Relaxed crystal structures

MgAl2(AsO4)2(OH)2·8H2O (P-1), relaxed in r2SCAN:
{"group": "P-1", "cell": {"a": 5.381, "b": 6.982, "c": 10.35, "alpha": 97.6, "beta": 101.93, "gamma": 110.14}, "sites": [["Mg", "1a", 0, 0, 0], ["Al", "1f", 0.5, 0, 0.5], ["Al", "1h", 0.5, 0.5, 0.5], ["H", "2i", 0.0628, 0.585, 0.2588], ["H", "2i", 0.0933, 0.6492, 0.8193], ["H", "2i", 0.183, 0.671, 0.5124], ["H", "2i", 0.1927, 0.3955, 0.9492], ["H", "2i", 0.3147, 0.9426, 0.2046], ["H", "2i", 0.3141, 0.4046, 0.1014], ["H", "2i", 0.3403, 0.5037, 0.722], ["H", "2i", 0.4158, 0.3127, 0.6751], ["H", "2i", 0.4743, 0.9974, 0.8804], ["As", "2i", 0.0169, 0.9268, 0.6664], ["O", "2i", 0.1055, 0.5103, 0.8069], ["O", "2i", 0.1033, 0.9052, 0.828], ["O", "2i", 0.1295, 0.3134, 0.4366], ["O", "2i", 0.1876, 0.9356, 0.3496], ["O", "2i", 0.2441, 0.3139, 0.0121], ["O", "2i", 0.3095, 0.061, 0.6272], ["O", "2i", 0.329, 0.9547, 0.113], ["O", "2i", 0.3731, 0.7157, 0.5085], ["O", "2i", 0.4808, 0.4686, 0.6866]]}

AlIr(OH)6 (P21), relaxed in r2SCAN:
{"group": "P2_1", "cell": {"a": 5.174, "b": 5.211, "c": 7.412, "beta": 89.96}, "sites": [["Ir", "2a", 0.2536, 0, 0.7505], ["Al", "2a", 0.7511, 0.5007, 0.7499], ["O", "2a", 0.8795, 0.4519, 0.9884], ["O", "2a", 0.4332, 0.3418, 0.8183], ["O", "2a", 0.3969, 0.3229, 0.1847], ["O", "2a", 0.3818, 0.0407, 0.4882], ["O", "2a", 0.9099, 0.1834, 0.6807], ["O", "2a", 0.9249, 0.1597, 0.3167], ["H", "2a", 0.9639, 0.285, 0.9933], ["H", "2a", 0.4174, 0.3503, 0.9507], ["H", "2a", 0.2764, 0.4578, 0.2269], ["H", "2a", 0.4687, 0.2064, 0.4891], ["H", "2a", 0.9088, 0.1662, 0.5477], ["H", "2a", 0.7951, 0.0337, 0.2755]]}

Ir(OH)3 (P212121), relaxed in r2SCAN:
{"group": "P2_12_12_1", "cell": {"a": 5.323, "b": 5.263, "c": 7.527}, "sites": [["Ir", "4a", 0.2515, -0.0006, 0.0003], ["O", "4a", 0.8992, 0.4451, 0.2501], ["O", "4a", 0.4102, 0.3429, 0.0717], ["O", "4a", 0.4077, 0.3422, 0.4244], ["H", "4a", 0.9593, 0.2698, 0.2507], ["H", "4a", 0.4046, 0.3512, 0.2035], ["H", "4a", 0.2864, 0.4668, 0.4748]]}

PtO(OH)2 (P212121), relaxed in r2SCAN:
{"group": "P2_12_12_1", "cell": {"a": 5.195, "b": 5.39, "c": 7.199}, "sites": [["Pt", "4a", 0.2494, -0.0004, -0.0008], ["O", "4a", 0.8885, 0.4285, 0.2506], ["O", "4a", 0.402, 0.3394, 0.0678], ["O", "4a", 0.4068, 0.338, 0.426], ["H", "4a", 0.3884, 0.3477, 0.207], ["H", "4a", 0.2812, 0.4613, 0.4788]]}

PtO(OH)2 (P212121), relaxed in r2SCAN:
{"group": "P2_12_12_1", "cell": {"a": 5.138, "b": 5.21, "c": 7.585}, "sites": [["Pt", "4a", 0.2499, 0.0056, 0.0004], ["O", "4a", 0.8866, 0.4605, 0.2494], ["O", "4a", 0.4021, 0.3459, 0.0595], ["O", "4a", 0.4035, 0.342, 0.4405], ["H", "4a", 0.9624, 0.2877, 0.2513], ["H", "4a", 0.2682, 0.4778, 0.4909]]}

Hf3O4H4 (I4/mmm), relaxed in r2SCAN:
{"group": "I4/mmm", "cell": {"a": 3.596, "c": 14.652}, "sites": [["Hf", "2a", 0, 0, 0], ["Hf", "4e", 0, 0, 0.3307], ["O", "8g", 0, 0.5, 0.0856], ["H", "4d", 0, 0.5, 0.25], ["H", "4e", 0, 0, 0.2041]]}

Hf3O4H4 (C2/m), relaxed in r2SCAN:
{"group": "C2/m", "cell": {"a": 15.252, "b": 3.353, "c": 3.856, "beta": 103.46}, "sites": [["Hf", "2a", 0, 0, 0], ["Hf", "4i", 0.3323, 0, 0.346], ["O", "4i", 0.0783, 0, 0.5741], ["O", "4i", 0.4078, 0, 0.918], ["H", "4i", 0.2092, 0, 0.3855], ["H", "4i", 0.2303, 0, 0.8985]]}

Hf3O4H4 (P21/m), relaxed in r2SCAN:
{"group": "P2_1/m", "cell": {"a": 3.961, "b": 3.308, "c": 14.949, "beta": 95.5}, "sites": [["Hf", "2e", 0.1002, 0.75, 0.096], ["Hf", "2e", 0.6605, 0.25, 0.2547], ["Hf", "2e", 0.2207, 0.75, 0.4209], ["O", "2e", 0.2236, 0.25, 0.0259], ["O", "2e", 0.6295, 0.75, 0.1534], ["O", "2e", 0.1384, 0.25, 0.1968], ["O", "2e", 0.7423, 0.75, 0.4792], ["H", "2e", 0.4307, 0.75, 0.3022], ["H", "2e", 0.9257, 0.75, 0.3032], ["H", "2e", 0.4526, 0.25, 0.3725], ["H", "2e", 0.9572, 0.25, 0.373]]}

HfOH2 (Pmmn), relaxed in r2SCAN:
{"group": "Pmmn", "origin": 2, "cell": {"a": 3.25, "b": 3.989, "c": 4.85}, "sites": [["Hf", "2a", 0.25, 0.25, 0.243], ["O", "2b", 0.25, 0.75, 0.0657], ["H", "4e", 0.25, 0.5024, 0.6077]]}

Hf2TaO4H4 (P21/m), relaxed in r2SCAN:
{"group": "P2_1/m", "cell": {"a": 3.912, "b": 3.271, "c": 14.972, "beta": 95.5}, "sites": [["Hf", "2e", 0.1043, 0.75, 0.0963], ["Hf", "2e", 0.6668, 0.25, 0.2572], ["Ta", "2e", 0.2209, 0.75, 0.4187], ["O", "2e", 0.2276, 0.25, 0.0261], ["O", "2e", 0.634, 0.75, 0.1539], ["O", "2e", 0.1455, 0.25, 0.1993], ["O", "2e", 0.7425, 0.75, 0.4807], ["H", "2e", 0.4423, 0.75, 0.3095], ["H", "2e", 0.9416, 0.75, 0.3082], ["H", "2e", 0.4445, 0.25, 0.3778], ["H", "2e", 0.9565, 0.25, 0.3794]]}

Hf3O4H4 (Pmmn), relaxed in r2SCAN:
{"group": "Pmmn", "origin": 2, "cell": {"a": 3.344, "b": 11.494, "c": 5.126}, "sites": [["Hf", "2a", 0.25, 0.25, 0.2055], ["Hf", "4e", 0.25, 0.5818, 0.2548], ["O", "2b", 0.25, 0.75, 0.0882], ["O", "2b", 0.25, 0.75, 0.5827], ["O", "4e", 0.25, 0.0836, 0.0422], ["H", "4e", 0.25, 0.1405, 0.5908], ["H", "4e", 0.25, 0.5293, 0.6191]]}

Hf4O5H6 (P21/m), relaxed in r2SCAN:
{"group": "P2_1/m", "cell": {"a": 3.97, "b": 3.294, "c": 19.767, "beta": 94.17}, "sites": [["Hf", "2e", 0.0915, 0.75, 0.0725], ["Hf", "2e", 0.638, 0.25, 0.1922], ["Hf", "2e", 0.1837, 0.75, 0.3178], ["Hf", "2e", 0.7277, 0.25, 0.4372], ["O", "2e", 0.222, 0.25, 0.0194], ["O", "2e", 0.6159, 0.75, 0.1157], ["O", "2e", 0.1211, 0.25, 0.1486], ["O", "2e", 0.7003, 0.75, 0.3617], ["O", "2e", 0.212, 0.25, 0.3933], ["H", "2e", 0.4039, 0.75, 0.2281], ["H", "2e", 0.8989, 0.75, 0.229], ["H", "2e", 0.4202, 0.25, 0.2812], ["H", "2e", 0.925, 0.25, 0.2816], ["H", "2e", 0.494, 0.75, 0.4736], ["H", "2e", 0.9891, 0.75, 0.4735]]}

Hf3O4H4 (P2/c), relaxed in r2SCAN:
{"group": "P2/c", "cell": {"a": 5.141, "b": 14.885, "c": 5.151, "beta": 99.86}, "sites": [["Hf", "2e", 0, 0.0795, 0.25], ["Hf", "2e", 0, 0.3928, 0.25], ["Hf", "2e", 0, 0.7551, 0.25], ["Hf", "2f", 0.5, 0.2458, 0.25], ["Hf", "2f", 0.5, 0.5804, 0.25], ["Hf", "2f", 0.5, 0.9209, 0.25], ["O", "4g", 0.2471, 0.3451, 0.9982], ["O", "4g", 0.25, 0.0206, 0.0002], ["O", "4g", 0.2585, 0.3052, 0.5123], ["O", "4g", 0.2692, 0.4799, 0.4213], ["H", "4g", 0.1241, 0.1988, 0.1267], ["H", "4g", 0.1249, 0.1271, 0.6229], ["H", "4g", 0.3732, 0.1275, 0.3744], ["H", "4g", 0.3729, 0.196, 0.879]]}

Hf3O4H4 (P21/m), relaxed in r2SCAN:
{"group": "P2_1/m", "cell": {"a": 3.96, "b": 3.309, "c": 29.901, "beta": 95.48}, "sites": [["Hf", "2e", 0.2827, 0.25, 0.0398], ["Hf", "2e", 0.4836, 0.75, 0.1359], ["Hf", "2e", 0.0438, 0.25, 0.2152], ["Hf", "2e", 0.6039, 0.75, 0.2983], ["Hf", "2e", 0.1617, 0.25, 0.3773], ["Hf", "2e", 0.7215, 0.75, 0.4605], ["O", "2e", 0.7517, 0.25, 0.0114], ["O", "2e", 0.1607, 0.75, 0.0747], ["O", "2e", 0.6065, 0.25, 0.1009], ["O", "2e", 0.0128, 0.75, 0.1645], ["O", "2e", 0.5217, 0.25, 0.1863], ["O", "2e", 0.1255, 0.75, 0.3274], ["O", "2e", 0.6407, 0.25, 0.3482], ["O", "2e", 0.2425, 0.75, 0.4896], ["H", "2e", 0.8137, 0.75, 0.2389], ["H", "2e", 0.3087, 0.75, 0.2395], ["H", "2e", 0.8362, 0.25, 0.2741], ["H", "2e", 0.3407, 0.25, 0.2743], ["H", "2e", 0.9314, 0.75, 0.4014], ["H", "2e", 0.4267, 0.75, 0.4014], ["H", "2e", 0.9519, 0.25, 0.4364], ["H", "2e", 0.4565, 0.25, 0.4364]]}
